Relaxed surfaces of Cs2ThO3 (C2/m)

Miller indices refer to the conventional cell with roughly a = 6.6 Å, b = 11.4 Å, c = 7.3 Å, beta = 107.7°. A slab's termination, or an adsorbate's site, needn't be the most stable one. Unless it was free, the lattice is the bulk crystal's, which may come from another functional.

A (001) slab (8 Cs, 12 O and 4 Th atoms), relaxed in r2SCAN+rVV10 with the first 9 atoms held:
24
Lattice="6.5941 0 0 -3.277 5.7222 0 0 0 28.136" pbc="T T F"
Cs 1.098 1.895 11.684
Th 4.404 3.801 11.684
Th 1.11 5.711 11.684
O 3.064 5.285 12.925
O 3.81 1.905 12.958
O -0.241 4.253 12.958
Cs 2.098 0.024 15.178
Cs -1.022 1.833 15.178
Cs 2.197 3.79 15.178
Cs 0.049 0.084 8.339
Cs 3.209 1.907 8.309
Cs 0.06 3.733 8.309
O 4.981 1.89 10.299
O 2.459 4.241 10.297
O -0.835 5.262 10.299
O 4.607 3.404 17.113
O 0.665 5.689 17.113
O 1.303 2.249 17.192
Th 3.303 1.902 18.504
Th 0.009 3.811 18.504
O 2.826 0.001 19.625
O -1.403 2.453 19.625
O 1.92 3.311 19.615
Cs 3.316 5.721 20.598
